Relaxed structures from a DFT study of RhCl(CO)2 adsorbed on Rh(111) precovered with 6.0 Cl per nm²

They can include metastable forms and reference structures, such as a clean host or a free molecule. Learned potentials proposed many of the starting structures, and made any amorphous part.

A slab (C2Cl7O2Rh65), relaxed in rev-vdW-DF2 with the first 32 atoms held:
76
Lattice="10.7803 0 0 -5.3901 9.336 0 0 0 27.5" pbc="T T F"
Rh 0 1.556 6
Rh 2.695 1.556 6
Rh 5.39 1.556 6
Rh 8.085 1.556 6
Rh -1.347 3.89 6
Rh 1.347 3.89 6
Rh 4.043 3.89 6
Rh 6.738 3.89 6
Rh -2.695 6.224 6
Rh 0 6.224 6
Rh 2.695 6.224 6
Rh 5.39 6.224 6
Rh -4.043 8.558 6
Rh -1.348 8.558 6
Rh 1.348 8.558 6
Rh 4.043 8.558 6
Rh 1.347 0.778 8.2
Rh 4.043 0.778 8.2
Rh 6.738 0.778 8.2
Rh 9.433 0.778 8.2
Rh 0 3.112 8.2
Rh 2.695 3.112 8.2
Rh 5.39 3.112 8.2
Rh 8.085 3.112 8.2
Rh -1.347 5.446 8.2
Rh 1.347 5.446 8.2
Rh 4.043 5.446 8.2
Rh 6.738 5.446 8.2
Rh -2.695 7.78 8.2
Rh 0 7.78 8.2
Rh 2.695 7.78 8.2
Rh 5.39 7.78 8.2
Rh 2.694 4.669 10.344
Rh 2.691 0.001 10.356
Rh 5.386 0.005 10.395
Rh 8.077 0.015 10.431
Rh 1.337 2.337 10.371
Rh 4.036 2.332 10.397
Rh 6.729 2.332 10.408
Rh 9.426 2.333 10.378
Rh -0.005 4.671 10.389
Rh 5.404 4.657 10.424
Rh 8.079 4.666 10.379
Rh -1.351 6.998 10.36
Rh 1.347 7.006 10.355
Rh 4.027 7.002 10.359
Rh 6.724 6.999 10.359
Rh 5.381 9.333 10.379
Rh -0.021 1.567 12.544
Rh -1.343 3.907 12.495
Rh 1.315 3.907 12.542
Rh -2.703 6.195 12.532
Rh 2.684 6.205 12.516
Rh -4.056 8.548 12.509
Rh -1.354 8.558 12.527
Rh 2.663 1.571 12.575
Rh 5.358 1.552 12.561
Rh 4.023 3.89 12.55
Rh 0.001 6.205 12.557
Rh 5.356 6.23 12.558
Rh 1.336 8.535 12.554
Rh 4.024 8.544 12.556
Rh 8.081 1.524 12.706
Rh 6.707 3.915 12.699
Cl 2.689 4.471 14.443
Cl -2.682 7.636 14.402
Cl 1.155 1.358 14.542
Cl 0.734 7.353 14.521
Cl 4.65 7.405 14.532
Cl 4.706 1.339 14.745
C 8.084 1.371 14.676
Rh 8.471 3.337 14.727
C 6.607 4.067 14.666
O 8.003 0.623 15.576
O 5.936 4.419 15.563
Cl -0.972 4.427 16.152

A slab (C2Cl7O2Rh65), relaxed in rev-vdW-DF2 with the first 32 atoms held:
76
Lattice="10.7803 0 0 -5.3901 9.336 0 0 0 27.5" pbc="T T F"
Rh 0 1.556 6
Rh 2.695 1.556 6
Rh 5.39 1.556 6
Rh 8.085 1.556 6
Rh -1.347 3.89 6
Rh 1.347 3.89 6
Rh 4.043 3.89 6
Rh 6.738 3.89 6
Rh -2.695 6.224 6
Rh 0 6.224 6
Rh 2.695 6.224 6
Rh 5.39 6.224 6
Rh -4.043 8.558 6
Rh -1.348 8.558 6
Rh 1.348 8.558 6
Rh 4.043 8.558 6
Rh 1.347 0.778 8.2
Rh 4.043 0.778 8.2
Rh 6.738 0.778 8.2
Rh 9.433 0.778 8.2
Rh 0 3.112 8.2
Rh 2.695 3.112 8.2
Rh 5.39 3.112 8.2
Rh 8.085 3.112 8.2
Rh -1.347 5.446 8.2
Rh 1.347 5.446 8.2
Rh 4.043 5.446 8.2
Rh 6.738 5.446 8.2
Rh -2.695 7.78 8.2
Rh 0 7.78 8.2
Rh 2.695 7.78 8.2
Rh 5.39 7.78 8.2
Rh 0.005 0.011 10.39
Rh 2.697 0.008 10.43
Rh 5.384 0.005 10.35
Rh -1.352 2.345 10.383
Rh 1.353 2.319 10.371
Rh 6.737 2.334 10.386
Rh 4.049 2.356 10.366
Rh -0.004 4.668 10.358
Rh 2.675 4.659 10.371
Rh 5.383 4.677 10.396
Rh 8.076 4.652 10.377
Rh -1.357 7.009 10.352
Rh 1.334 6.985 10.394
Rh 4.034 7.012 10.385
Rh 6.737 7 10.366
Rh 2.69 9.329 10.369
Rh 0.04 1.542 12.536
Rh 5.393 1.562 12.499
Rh -1.391 3.872 12.538
Rh 1.344 3.864 12.529
Rh -2.719 6.23 12.509
Rh -0.003 6.209 12.532
Rh 5.4 6.246 12.532
Rh 1.343 8.553 12.527
Rh 8.061 1.547 12.555
Rh 4.018 3.907 12.572
Rh 6.72 3.874 12.588
Rh 2.667 6.205 12.558
Rh -4.029 8.544 12.561
Rh -1.334 8.569 12.557
Rh 3.996 8.576 12.553
Rh 2.745 1.519 12.725
Cl -1.53 5.519 14.421
Cl 8.693 0.416 14.549
Cl 0.296 2.901 14.478
Cl 6.01 7.411 14.527
Cl 0.06 8.321 14.514
Cl 3.265 5.068 14.593
C 2.828 1.253 14.755
Rh 4.404 2.459 14.781
Cl 6.472 3.746 14.913
O 2.22 0.591 15.51
C 4.963 1.554 16.329
O 5.328 0.995 17.263

A slab (C2Cl7O2Rh65), relaxed in rev-vdW-DF2 with the first 32 atoms held:
76
Lattice="10.7803 0 0 -5.3901 9.336 0 0 0 27.5" pbc="T T F"
Rh 0 1.556 6
Rh 2.695 1.556 6
Rh 5.39 1.556 6
Rh 8.085 1.556 6
Rh -1.347 3.89 6
Rh 1.347 3.89 6
Rh 4.043 3.89 6
Rh 6.738 3.89 6
Rh -2.695 6.224 6
Rh 0 6.224 6
Rh 2.695 6.224 6
Rh 5.39 6.224 6
Rh -4.043 8.558 6
Rh -1.348 8.558 6
Rh 1.348 8.558 6
Rh 4.043 8.558 6
Rh 1.347 0.778 8.2
Rh 4.043 0.778 8.2
Rh 6.738 0.778 8.2
Rh 9.433 0.778 8.2
Rh 0 3.112 8.2
Rh 2.695 3.112 8.2
Rh 5.39 3.112 8.2
Rh 8.085 3.112 8.2
Rh -1.347 5.446 8.2
Rh 1.347 5.446 8.2
Rh 4.043 5.446 8.2
Rh 6.738 5.446 8.2
Rh -2.695 7.78 8.2
Rh 0 7.78 8.2
Rh 2.695 7.78 8.2
Rh 5.39 7.78 8.2
Rh 5.385 4.667 10.345
Rh -0.004 0.02 10.381
Rh 5.391 0.002 10.376
Rh 1.348 2.329 10.367
Rh 4.047 2.328 10.406
Rh 6.733 2.338 10.369
Rh 9.419 2.327 10.371
Rh -2.687 4.67 10.37
Rh -0.003 4.679 10.37
Rh 2.679 4.656 10.365
Rh -4.05 7.014 10.364
Rh -1.364 6.998 10.394
Rh 1.359 7.004 10.365
Rh 4.053 6.999 10.383
Rh -2.704 9.323 10.404
Rh 2.7 9.326 10.4
Rh -0.022 1.561 12.525
Rh -1.364 3.916 12.522
Rh 1.339 3.901 12.524
Rh 4.016 3.884 12.544
Rh 6.735 3.874 12.499
Rh 2.706 6.205 12.543
Rh 5.384 6.226 12.491
Rh 1.372 8.524 12.534
Rh -1.352 8.562 12.54
Rh 2.72 1.558 12.566
Rh 5.394 1.571 12.57
Rh 8.065 1.56 12.56
Rh -2.674 6.234 12.571
Rh 0.004 6.244 12.561
Rh 4.062 8.57 12.566
Rh -4.015 8.586 12.675
Cl -0.159 3.189 14.415
Cl 6.624 5.322 14.378
Cl 3.312 4.952 14.548
Cl 0.884 7.322 14.542
Cl 6.757 1.57 14.556
Cl 5.323 8.613 14.606
Cl 2.669 1.647 14.909
Rh -2.393 8.644 15.071
C -1.999 6.876 15.491
O -1.65 5.904 16.004
C -1.29 9.083 16.502
O 4.843 0.042 17.326

A slab (C2Cl7O2Rh65), relaxed in rev-vdW-DF2 with the first 32 atoms held:
76
Lattice="10.7803 0 0 -5.3901 9.336 0 0 0 27.5" pbc="T T F"
Rh 0 1.556 6
Rh 2.695 1.556 6
Rh 5.39 1.556 6
Rh 8.085 1.556 6
Rh -1.347 3.89 6
Rh 1.347 3.89 6
Rh 4.043 3.89 6
Rh 6.738 3.89 6
Rh -2.695 6.224 6
Rh 0 6.224 6
Rh 2.695 6.224 6
Rh 5.39 6.224 6
Rh -4.043 8.558 6
Rh -1.348 8.558 6
Rh 1.348 8.558 6
Rh 4.043 8.558 6
Rh 1.347 0.778 8.2
Rh 4.043 0.778 8.2
Rh 6.738 0.778 8.2
Rh 9.433 0.778 8.2
Rh 0 3.112 8.2
Rh 2.695 3.112 8.2
Rh 5.39 3.112 8.2
Rh 8.085 3.112 8.2
Rh -1.347 5.446 8.2
Rh 1.347 5.446 8.2
Rh 4.043 5.446 8.2
Rh 6.738 5.446 8.2
Rh -2.695 7.78 8.2
Rh 0 7.78 8.2
Rh 2.695 7.78 8.2
Rh 5.39 7.78 8.2
Rh 1.34 7.007 10.34
Rh 5.403 0.003 10.364
Rh 8.088 0.027 10.445
Rh 1.34 2.333 10.353
Rh 4.041 2.333 10.383
Rh 6.729 2.332 10.4
Rh 9.433 2.332 10.367
Rh -0.005 4.668 10.387
Rh 2.694 4.676 10.354
Rh 5.394 4.658 10.42
Rh 8.077 4.667 10.37
Rh -1.358 7.004 10.406
Rh 4.04 6.995 10.364
Rh 6.741 6.993 10.412
Rh -2.699 9.329 10.353
Rh 5.374 9.327 10.357
Rh -0.032 1.558 12.531
Rh 2.678 1.556 12.499
Rh -1.336 3.883 12.483
Rh 1.321 3.896 12.546
Rh 4.003 3.899 12.548
Rh -0.02 6.205 12.543
Rh 2.663 6.229 12.516
Rh -4.031 8.54 12.53
Rh 1.35 8.542 12.544
Rh 5.387 1.53 12.553
Rh -2.695 6.223 12.605
Rh 5.372 6.218 12.562
Rh 4.031 8.528 12.569
Rh -1.345 8.557 12.551
Rh 6.67 3.885 12.689
Rh 8.106 1.539 12.751
Cl 1.208 0.734 14.386
Cl 1.202 7.014 14.435
Cl 4.589 0.484 14.533
Cl 2.661 3.843 14.507
Cl 4.679 7.288 14.545
C 6.353 3.763 14.623
C 8.138 1.425 14.738
Rh 8.346 3.44 14.721
Cl -2.382 5.951 14.926
O 5.595 3.825 15.516
O 8.046 0.633 15.596
Cl -0.597 3.264 16.063

A slab (C2Cl7O2Rh65), relaxed in rev-vdW-DF2 with the first 32 atoms held:
76
Lattice="10.7803 0 0 -5.3901 9.336 0 0 0 27.5" pbc="T T F"
Rh 0 1.556 6
Rh 2.695 1.556 6
Rh 5.39 1.556 6
Rh 8.085 1.556 6
Rh -1.347 3.89 6
Rh 1.347 3.89 6
Rh 4.043 3.89 6
Rh 6.738 3.89 6
Rh -2.695 6.224 6
Rh 0 6.224 6
Rh 2.695 6.224 6
Rh 5.39 6.224 6
Rh -4.043 8.558 6
Rh -1.348 8.558 6
Rh 1.348 8.558 6
Rh 4.043 8.558 6
Rh 1.347 0.778 8.2
Rh 4.043 0.778 8.2
Rh 6.738 0.778 8.2
Rh 9.433 0.778 8.2
Rh 0 3.112 8.2
Rh 2.695 3.112 8.2
Rh 5.39 3.112 8.2
Rh 8.085 3.112 8.2
Rh -1.347 5.446 8.2
Rh 1.347 5.446 8.2
Rh 4.043 5.446 8.2
Rh 6.738 5.446 8.2
Rh -2.695 7.78 8.2
Rh 0 7.78 8.2
Rh 2.695 7.78 8.2
Rh 5.39 7.78 8.2
Rh 6.741 6.991 10.348
Rh 2.688 0.004 10.357
Rh 5.388 0.002 10.37
Rh 10.775 0 10.352
Rh -1.355 2.349 10.371
Rh 1.347 2.317 10.388
Rh 4.037 2.341 10.365
Rh 6.73 2.32 10.395
Rh 0.016 4.66 10.376
Rh 2.711 4.657 10.415
Rh 5.379 4.673 10.375
Rh 8.074 4.667 10.381
Rh -1.345 7.002 10.381
Rh 1.334 6.992 10.405
Rh 4.034 7.008 10.395
Rh 2.681 9.327 10.365
Rh 2.666 1.549 12.529
Rh 5.396 1.548 12.529
Rh 0.006 1.556 12.52
Rh 8.057 1.568 12.541
Rh -1.358 3.882 12.532
Rh 6.737 3.881 12.546
Rh -2.722 6.233 12.53
Rh 5.381 6.258 12.546
Rh -1.348 8.54 12.509
Rh 4.023 8.547 12.526
Rh -4.054 8.558 12.518
Rh 1.364 3.856 12.584
Rh 0.018 6.216 12.558
Rh 2.686 6.247 12.556
Rh 1.337 8.535 12.592
Rh 4.031 3.953 12.682
Cl 3.896 0.66 14.39
Cl 9.429 0.812 14.379
Cl -4.055 7.179 14.447
Cl -1.159 5.271 14.467
Cl 5.517 3.68 14.577
Cl 1.385 3.02 14.845
Cl 1.231 8.387 14.882
Rh 2.706 4.991 14.984
C 3.724 6.456 15.476
O 4.247 7.316 16.036
C 1.621 5.449 16.43
O 0.915 5.735 17.288

A slab (C2Cl7O2Rh65), relaxed in rev-vdW-DF2 with the first 32 atoms held:
76
Lattice="10.7803 0 0 -5.3901 9.336 0 0 0 27.5" pbc="T T F"
Rh 0 1.556 6
Rh 2.695 1.556 6
Rh 5.39 1.556 6
Rh 8.085 1.556 6
Rh -1.347 3.89 6
Rh 1.347 3.89 6
Rh 4.043 3.89 6
Rh 6.738 3.89 6
Rh -2.695 6.224 6
Rh 0 6.224 6
Rh 2.695 6.224 6
Rh 5.39 6.224 6
Rh -4.043 8.558 6
Rh -1.348 8.558 6
Rh 1.348 8.558 6
Rh 4.043 8.558 6
Rh 1.347 0.778 8.2
Rh 4.043 0.778 8.2
Rh 6.738 0.778 8.2
Rh 9.433 0.778 8.2
Rh 0 3.112 8.2
Rh 2.695 3.112 8.2
Rh 5.39 3.112 8.2
Rh 8.085 3.112 8.2
Rh -1.347 5.446 8.2
Rh 1.347 5.446 8.2
Rh 4.043 5.446 8.2
Rh 6.738 5.446 8.2
Rh -2.695 7.78 8.2
Rh 0 7.78 8.2
Rh 2.695 7.78 8.2
Rh 5.39 7.78 8.2
Rh -1.344 2.33 10.347
Rh -0.004 0.013 10.391
Rh 5.394 0.012 10.371
Rh 1.35 2.334 10.358
Rh 4.029 2.333 10.378
Rh 6.734 2.35 10.376
Rh 0.004 4.687 10.372
Rh 2.695 4.654 10.413
Rh 5.375 4.677 10.363
Rh 8.086 4.662 10.371
Rh -1.356 6.999 10.365
Rh 1.364 6.996 10.376
Rh 4.05 7.004 10.422
Rh 6.725 7.018 10.374
Rh -2.689 9.331 10.363
Rh 2.682 9.324 10.394
Rh 2.691 1.53 12.544
Rh -0.037 1.553 12.515
Rh 8.07 1.556 12.512
Rh -1.366 3.896 12.534
Rh 1.351 3.907 12.543
Rh 6.767 3.876 12.53
Rh -2.681 6.229 12.525
Rh -0.002 6.212 12.53
Rh -4.037 8.57 12.549
Rh -1.357 8.555 12.504
Rh 1.361 8.577 12.545
Rh 5.4 1.559 12.556
Rh 4.02 3.854 12.565
Rh 2.725 6.202 12.601
Rh 5.384 6.252 12.551
Rh 4.017 8.568 12.601
Cl -0.061 3.205 14.41
Cl 6.799 5.585 14.418
Cl -0.066 7.79 14.395
Cl 2.043 0.341 14.546
Cl 4.852 2.713 14.547
Cl 4.074 8.971 14.948
Cl 2.88 5.815 14.961
Rh 2.451 7.791 16.222
C 2.15 9.33 17.207
C 1.331 6.822 17.331
O 7.342 0.955 17.804
O 0.639 6.215 18.019
